Relaxed structures: P63/mmc Zn(0001) on P63mc AlN(10-10)

15 cells of Zn(0001) on 6 of AlN(10-10), with [11-20] along [2-42-3]; the film is strained by +2.3% and +0.8% in the plane and −3.6% along its normal. The learned potential PET-MAD placed the film on the substrate, for up to three pairs of terminations. DFT then relaxed up to 6 Å on each side of the interface, with the rest of the substrate held and the rest of the film rigid, and the same atoms of each slab alone.

The interface (Al84N84Zn75), relaxed in r2SCAN+rVV10:
243
Lattice="6.2031 4.9718 0 -6.2031 9.9436 0 0 0 43.2" pbc="T T F"
N -0.002 3.088 7.343
N 3.1 3.088 7.343
N -3.103 8.06 7.343
N -0.002 8.06 7.343
N 3.1 8.06 7.343
N -0.002 13.032 7.343
Al -0.003 4.838 7.54
Al 3.099 4.838 7.54
Al -3.104 9.81 7.54
Al -0.003 9.81 7.54
Al 3.099 9.81 7.54
Al -0.003 14.782 7.54
Al -1.552 2.504 8.11
Al 1.55 2.504 8.11
Al -4.653 7.476 8.11
Al -1.552 7.476 8.11
Al 1.55 7.476 8.11
Al -1.552 12.448 8.11
N -1.553 5.576 8.172
N 1.548 5.576 8.172
N 4.65 5.576 8.172
N -4.655 10.548 8.172
N -1.553 10.548 8.172
N 1.548 10.548 8.172
N -1.552 3.065 9.983
N 1.55 3.065 9.983
Al -1.552 4.949 10.019
Al 1.55 4.949 10.019
Al 4.651 4.949 10.019
N -4.654 8.037 9.983
N -1.552 8.037 9.983
N 1.55 8.037 9.983
Al -4.654 9.921 10.019
Al -1.552 9.921 10.019
Al 1.55 9.921 10.019
N -1.552 13.008 9.983
N -0.002 0.586 10.869
Al -0.001 2.49 10.865
Al 3.1 2.489 10.865
N -3.103 5.558 10.869
N -0.002 5.558 10.869
N 3.1 5.558 10.869
Al -3.103 7.461 10.865
Al -0.001 7.461 10.865
Al 3.1 7.461 10.865
N -3.103 10.53 10.869
N -0.002 10.53 10.869
Al -0.001 12.433 10.865
N 0 3.066 12.664
N 3.102 3.066 12.664
Al 0 4.963 12.664
Al 3.102 4.963 12.664
N -3.102 8.038 12.664
N 0 8.038 12.664
N 3.102 8.038 12.664
Al -3.102 9.935 12.664
Al 0 9.935 12.664
Al 3.102 9.935 12.664
N 0 13.01 12.664
Al 0 14.907 12.664
Al 1.551 2.478 13.559
N -1.551 5.552 13.559
N 1.551 5.552 13.559
N 4.652 5.552 13.559
Al -1.551 7.449 13.559
Al 1.551 7.449 13.559
Al 4.652 7.449 13.559
N -4.652 10.524 13.559
N -1.551 10.524 13.559
N 1.551 10.524 13.559
Al -1.551 12.421 13.559
Al 1.551 12.421 13.559
N -1.551 3.066 15.35
N 1.551 3.066 15.35
Al -1.551 4.963 15.35
Al 1.551 4.963 15.35
Al 4.652 4.963 15.35
N -4.652 8.038 15.35
N -1.551 8.038 15.35
N 1.551 8.038 15.35
Al -4.652 9.935 15.35
Al -1.551 9.935 15.35
Al 1.551 9.935 15.35
N -1.551 13.01 15.35
N 0 0.58 16.245
Al 0 2.478 16.245
N -3.102 5.552 16.245
N 0 5.552 16.245
N 3.102 5.552 16.245
Al -3.102 7.449 16.245
Al 0 7.449 16.245
Al 3.102 7.449 16.245
N -3.102 10.524 16.245
N 0 10.524 16.245
Al -3.102 12.421 16.245
Al 0 12.421 16.245
N 0 3.066 18.036
N 3.102 3.066 18.036
Al 0 4.963 18.036
Al 3.102 4.963 18.036
N -3.102 8.038 18.036
N 0 8.038 18.036
N 3.102 8.038 18.036
Al -3.102 9.935 18.036
Al 0 9.935 18.036
Al 3.102 9.935 18.036
N 0 13.01 18.036
Al 0 14.907 18.036
Al 1.551 2.478 18.931
N -1.551 5.552 18.931
N 1.551 5.552 18.931
N 4.652 5.552 18.931
Al -1.551 7.449 18.931
Al 1.551 7.449 18.931
Al 4.652 7.449 18.931
N -4.652 10.524 18.931
N -1.551 10.524 18.931
N 1.551 10.524 18.931
Al -1.551 12.421 18.931
Al 1.551 12.421 18.931
N -1.548 3.059 20.733
N 1.547 3.061 20.735
Al -1.552 4.957 20.723
Al 1.545 4.96 20.724
Al 4.658 4.965 20.727
N -4.653 8.04 20.727
N -1.548 8.031 20.726
N 1.548 8.03 20.728
Al -4.655 9.94 20.725
Al -1.545 9.931 20.714
Al 1.546 9.93 20.714
N -1.547 13.011 20.728
N 0.001 0.576 21.634
Al 0 2.468 21.636
N -3.111 5.545 21.595
N -0.006 5.534 21.625
N 3.099 5.544 21.602
Al -3.103 7.436 21.603
Al -0.001 7.427 21.615
Al 3.1 7.435 21.614
N -3.092 10.522 21.591
N 0.001 10.523 21.601
Al -3.097 12.412 21.612
Al 0.002 12.416 21.618
N 3.115 3.06 23.424
Al -0.015 4.959 23.445
Al 3.091 4.955 23.398
N -3.098 8.05 23.405
N -0.001 8.043 23.417
N 3.102 8.044 23.418
Al -3.086 9.937 23.38
Al 0.008 9.931 23.397
Al 3.078 9.936 23.39
N 0.004 13.016 23.435
N -0.006 3.059 23.47
Al -6.193 9.937 23.454
N -1.592 5.577 24.219
N 1.55 5.58 24.22
N -4.609 10.539 24.227
N -1.532 10.504 24.241
N 1.534 10.56 24.226
Al 1.569 2.436 24.286
N 4.628 5.53 24.262
Al -4.639 7.436 24.266
Al -1.557 7.422 24.263
Al 1.548 7.425 24.272
Al 4.634 7.388 24.299
Al -1.537 12.366 24.29
Zn 4.373 4.767 26.144
Zn -1.978 5.197 26.146
Zn -1.517 9.762 26.14
Zn 1.625 5.441 26.227
Zn -4.078 10.307 26.203
Zn 1.541 10.449 26.241
Zn -3.292 7.731 26.783
Zn 2.168 2.985 26.9
Zn -0.746 7.326 26.926
Zn 3.94 7.563 26.864
Zn 1.568 8.002 26.862
Zn -1.657 12.205 26.945
Zn 0.46 13.492 26.869
Zn -0.142 3.8 26.977
Zn -0.027 1.246 27.13
Zn 0.219 9.552 28.443
Zn 3.168 5.76 28.52
Zn -2.243 10.407 28.699
Zn -1.396 5.223 28.831
Zn 2.329 11.082 28.854
Zn 1.575 1.498 29.094
Zn 3.572 3.184 29.134
Zn 1.144 4.247 29.122
Zn 5.627 4.763 29.109
Zn 0.703 6.876 29.082
Zn 2.778 8.498 29.107
Zn -4.257 8.808 29.059
Zn -0.116 12.075 29.063
Zn -0.965 2.527 29.178
Zn -1.809 7.848 29.165
Zn 0.027 1.312 31.282
Zn 2.095 2.969 31.282
Zn -0.386 3.964 31.282
Zn 4.163 4.627 31.282
Zn -2.867 4.958 31.282
Zn 1.682 5.621 31.282
Zn -0.8 6.615 31.282
Zn 3.749 7.278 31.282
Zn -3.281 7.61 31.282
Zn 1.268 8.273 31.282
Zn -1.213 9.267 31.282
Zn -3.694 10.261 31.282
Zn 0.855 10.924 31.282
Zn -1.627 11.919 31.282
Zn 0.441 13.576 31.282
Zn 1.539 1.534 33.52
Zn -0.942 2.529 33.52
Zn 3.607 3.192 33.52
Zn 1.126 4.186 33.52
Zn 5.675 4.849 33.52
Zn -1.356 5.18 33.52
Zn 3.193 5.843 33.52
Zn -3.837 6.175 33.52
Zn 0.712 6.838 33.52
Zn -1.769 7.832 33.52
Zn 2.78 8.495 33.52
Zn -4.25 8.826 33.52
Zn 0.299 9.489 33.52
Zn -2.183 10.484 33.52
Zn -0.115 12.141 33.52
Zn 0.029 1.306 35.846
Zn 2.097 2.964 35.846
Zn -0.384 3.958 35.846
Zn 4.165 4.621 35.846
Zn -2.865 4.952 35.846
Zn 1.684 5.615 35.846
Zn -0.798 6.61 35.846
Zn 3.751 7.272 35.846
Zn -3.279 7.604 35.846
Zn 1.27 8.267 35.846
Zn -1.211 9.261 35.846
Zn -3.692 10.255 35.846
Zn 0.857 10.918 35.846
Zn -1.625 11.913 35.846
Zn 0.443 13.57 35.846

The strained slab of P63/mmc Zn(0001) alone (Zn75), relaxed in r2SCAN+rVV10:
75
Lattice="6.2031 4.9718 0 -6.2031 9.9436 0 0 0 22.4" pbc="T T F"
Zn 0.008 1.184 6.632
Zn 2.076 2.841 6.632
Zn -0.406 3.836 6.632
Zn 4.143 4.499 6.632
Zn -2.887 4.83 6.632
Zn 1.662 5.493 6.632
Zn -0.819 6.487 6.632
Zn 3.73 7.15 6.632
Zn -3.301 7.482 6.632
Zn 1.249 8.145 6.632
Zn -1.233 9.139 6.632
Zn -3.714 10.133 6.632
Zn 0.835 10.796 6.632
Zn -1.646 11.791 6.632
Zn 0.421 13.448 6.632
Zn 1.516 1.413 8.946
Zn -0.965 2.407 8.946
Zn 3.584 3.07 8.946
Zn 1.102 4.064 8.946
Zn 5.651 4.727 8.946
Zn -1.379 5.059 8.946
Zn 3.17 5.721 8.946
Zn 0.689 6.716 8.946
Zn -1.792 7.71 8.946
Zn 2.757 8.373 8.946
Zn -4.274 8.705 8.946
Zn 0.275 9.368 8.946
Zn -2.206 10.362 8.946
Zn 2.343 11.025 8.946
Zn -0.138 12.019 8.946
Zn 0.005 1.188 11.199
Zn 2.073 2.845 11.199
Zn -0.408 3.84 11.199
Zn 4.141 4.502 11.199
Zn -2.889 4.834 11.199
Zn 1.66 5.497 11.199
Zn -0.822 6.491 11.199
Zn 3.727 7.154 11.199
Zn -3.303 7.486 11.199
Zn 1.246 8.148 11.199
Zn -1.235 9.143 11.199
Zn -3.716 10.137 11.199
Zn 0.833 10.8 11.199
Zn -1.649 11.794 11.199
Zn 0.419 13.452 11.199
Zn 1.517 1.41 13.437
Zn -0.964 2.405 13.437
Zn 3.585 3.067 13.437
Zn 1.104 4.062 13.437
Zn 5.653 4.725 13.437
Zn -1.378 5.056 13.437
Zn 3.171 5.719 13.437
Zn 0.69 6.713 13.437
Zn -1.791 7.708 13.437
Zn 2.758 8.371 13.437
Zn -4.272 8.702 13.437
Zn 0.277 9.365 13.437
Zn -2.205 10.359 13.437
Zn 2.344 11.022 13.437
Zn -0.137 12.017 13.437
Zn 0.008 1.182 15.763
Zn 2.075 2.839 15.763
Zn -0.406 3.834 15.763
Zn 4.143 4.497 15.763
Zn -2.887 4.828 15.763
Zn 1.662 5.491 15.763
Zn -0.82 6.485 15.763
Zn 3.729 7.148 15.763
Zn -3.301 7.48 15.763
Zn 1.248 8.143 15.763
Zn -1.233 9.137 15.763
Zn -3.714 10.131 15.763
Zn 0.834 10.794 15.763
Zn -1.647 11.789 15.763
Zn 0.421 13.446 15.763
